Relaxed surfaces of Zn2AlInS4Se (R3m)

Miller indices refer to the conventional cell with roughly a = 3.9 Å, c = 42.6 Å. A slab's termination, or an adsorbate's site, needn't be the most stable one. Unless it was free, the lattice is the bulk crystal's, which may come from another functional.

A (10-11) slab (4 Al, 4 In, 16 S, 4 Se and 8 Zn atoms), relaxed in r2SCAN+rVV10 with the first 16 atoms held:
36
Lattice="3.9169 0 0 -1.9585 14.1077 0 0 0 28.708" pbc="T T F"
Zn 1.958 6.969 11.394
S 1.958 3.544 11.67
Zn 1.958 0.291 11.931
S 0 12.095 12.116
In 1.958 10.817 13.354
Se 1.958 6.281 13.718
Al 1.958 3.617 13.932
S 1.958 1.198 14.127
S 0 9.558 14.589
Zn 0 7.241 14.775
S 0 3.816 15.051
Zn 0 0.563 15.312
S 1.958 12.367 15.498
In 0 11.089 16.735
Se 0 6.553 17.1
Al 0 3.889 17.314
S 1.958 0.226 7.631
S 1.958 11.139 8.505
Zn 1.958 13.392 8.496
S 0 3.156 8.633
Al 1.958 1.823 9.133
Se 0 6.522 10.019
In 0 10.592 10.055
S 0 0.554 10.62
Al 0 4.3 10.555
S 1.958 9.287 11.298
S 0 1.398 17.415
S 1.958 9.747 17.891
Zn 1.958 0.648 18.194
Zn 1.958 7.308 18.294
S 1.958 3.816 18.424
S 0 12.638 18.945
In 1.958 11.125 20.001
Se 1.958 6.933 20.679
Zn 0 8.214 20.988
S 0 10.426 21.473

A (11-20) slab (6 Al, 6 In, 24 S, 6 Se and 12 Zn atoms), relaxed in r2SCAN+rVV10:
54
Lattice="6.7843 0 0 2.2614 14.0623 0 0 0 24.1323" pbc="T T F"
Se 4.383 5.59 6.825
S 7.141 3.183 6.986
S 6.433 9.151 7.042
S 2.346 11.706 7.029
S 4.581 0.911 7.157
Al 4.97 3.225 7.46
Zn 6.245 6.911 7.533
Zn 8.83 13.916 7.614
In 4.437 10.512 7.686
Zn 3.383 6.513 8.921
In 7.851 10.322 8.942
Al 1.174 3.009 9.005
Se 1.042 5.942 9.02
Zn 3.523 0.185 9.092
S 1.215 0.66 9.227
S 3.429 3.344 9.236
S 3.266 8.933 9.237
S 5.773 11.898 9.281
S 6.867 3.379 10.999
Se 4.513 5.911 11.043
S 6.71 9.061 11.007
S 2.281 11.743 11.001
S 4.637 0.785 11.109
Zn 6.808 6.726 11.085
Al 4.588 3.224 11.165
In 4.491 10.398 11.237
Zn 2.33 14.045 11.187
In 7.883 10.398 12.895
Zn 5.722 14.045 12.946
S 1.245 0.785 13.024
Al 1.196 3.224 12.967
Zn 3.416 6.726 13.047
S 3.475 3.379 13.133
Se 1.121 5.911 13.09
S 3.318 9.061 13.125
S 5.673 11.743 13.132
S 4.607 0.66 14.905
S 6.821 3.344 14.896
S 6.658 8.933 14.896
S 2.381 11.898 14.851
Zn 0.131 0.185 15.04
Al 4.566 3.009 15.128
Se 4.434 5.942 15.112
Zn 6.775 6.513 15.211
In 4.459 10.322 15.191
In 7.829 10.512 16.447
Zn 5.438 13.916 16.518
Zn 2.853 6.911 16.599
Al 1.578 3.225 16.672
S 1.189 0.911 16.975
S 3.749 3.183 17.146
S 3.04 9.151 17.09
S 5.739 11.706 17.103
Se 0.991 5.59 17.308

A (10-11) slab (8 Al, 8 In, 32 S, 8 Se and 16 Zn atoms), relaxed in r2SCAN+rVV10 with the first 26 atoms held:
72
Lattice="7.8338 0 0 -1.9585 14.1077 0 0 0 27.865" pbc="T T F"
In 1.958 10.817 11.974
In 5.875 10.817 11.974
Se 1.958 6.281 12.338
Se 5.875 6.281 12.338
Al 1.958 3.617 12.552
Al 5.875 3.617 12.552
S 1.958 1.198 12.747
S 5.875 1.198 12.747
S 0 9.558 13.209
S 3.917 9.558 13.209
Zn 0 7.241 13.396
Zn 3.917 7.241 13.396
S 0 3.816 13.671
S 3.917 3.816 13.671
Zn 0 0.563 13.932
Zn 3.917 0.563 13.932
S 1.958 12.367 14.118
S 5.875 12.367 14.118
In 0 11.089 15.355
In 3.917 11.089 15.355
Se 0 6.553 15.72
Se 3.917 6.553 15.72
Al 0 3.889 15.934
Al 3.917 3.889 15.934
S 0 1.47 16.128
S 3.917 1.47 16.128
S 5.857 11.332 7.107
S 1.913 11.265 7.151
Zn 5.888 13.179 8.158
Se 0.005 6.551 8.528
In 0.087 10.593 8.649
In 3.784 10.671 8.634
Se 3.935 5.848 8.729
S 0.008 0.871 9.275
S 3.918 1.311 9.415
Al 3.92 3.588 9.53
S 5.82 9.316 9.812
Al -0.003 4.819 9.92
Zn 2.098 6.944 9.971
Zn 5.764 7.019 9.973
S 2.005 9.222 9.952
S 1.711 3.459 10.313
S 6.127 3.453 10.316
Zn 1.977 0.415 10.503
Zn 5.863 0.426 10.502
S 0.019 12.145 10.718
S 3.887 12.179 10.729
S 1.959 9.745 16.5
S 5.875 9.756 16.511
Zn 1.956 7.4 16.907
Zn 5.878 7.409 16.904
S 1.955 4.134 17.115
S 5.879 4.133 17.115
Zn 1.951 0.798 17.233
Zn 5.882 0.796 17.23
S 0.007 12.608 17.399
S 3.91 12.608 17.388
In 1.956 11.213 18.577
In 5.878 11.244 18.583
Se 1.991 7.124 19.304
Se 5.843 7.119 19.3
Al 1.815 3.505 19.358
Al 6.02 3.504 19.357
S 1.782 1.232 19.504
S 6.052 1.23 19.502
Zn -0.003 8.349 19.618
Zn 3.919 8.441 19.61
Zn 3.917 1.634 19.896
S 0 10.558 20.087
S 3.917 10.63 20.112
S 3.918 3.971 20.244
S 0 4.398 20.241

A (0001) slab (1 Al, 1 In, 4 S, 1 Se and 2 Zn atoms), relaxed in r2SCAN+rVV10 with the first 2 atoms held:
9
Lattice="3.9169 0 0 -1.9585 3.3922 0 0 0 25.8381" pbc="T T F"
In 0 0 11.72
S 1.958 1.131 13.094
Se 0 0 7.159
Zn 0 2.261 7.976
S 0 2.261 10.441
Zn 1.958 1.131 15.32
S 0 2.261 16.178
Al 0 2.261 18.432
S 1.958 1.131 19.159

A (01-12) slab (4 Al, 4 In, 16 S, 4 Se and 8 Zn atoms), relaxed in r2SCAN+rVV10 with the first 16 atoms held:
36
Lattice="3.9169 0 0 0 14.243 0 0 0 26.821" pbc="T T F"
Al 1.958 2.237 10.905
S 0 10.903 11.153
Se 1.958 4.875 11.329
Zn 0 13.185 11.52
S 0 2.164 12.038
In 1.958 9.368 12.051
Zn 0 5.556 12.584
S 0 7.851 12.953
S 0 13.544 13.868
Al 0 1.698 14.254
S 1.958 10.364 14.502
Se 0 4.337 14.678
Zn 1.958 12.646 14.869
S 1.958 1.625 15.387
In 0 8.829 15.4
Zn 1.958 5.018 15.933
S 0 0.584 7.1
Se 0 5.254 7.475
Al 0 2.775 7.72
S 1.958 11.425 7.72
Zn 1.958 13.802 8.024
In 0 10.115 8.738
S 1.958 2.834 8.82
Zn 1.958 5.871 8.921
S 1.958 8.346 9.474
S 1.958 14.071 10.519
S 1.958 7.318 16.286
S 1.958 12.986 17.18
Al 1.958 1.155 17.655
Zn 0 12.02 17.674
S 0 9.811 17.987
Se 1.958 3.961 18.168
S 0 1.059 18.737
In 1.958 8.136 18.662
Zn 0 5.051 18.869
S 0 7.051 19.906
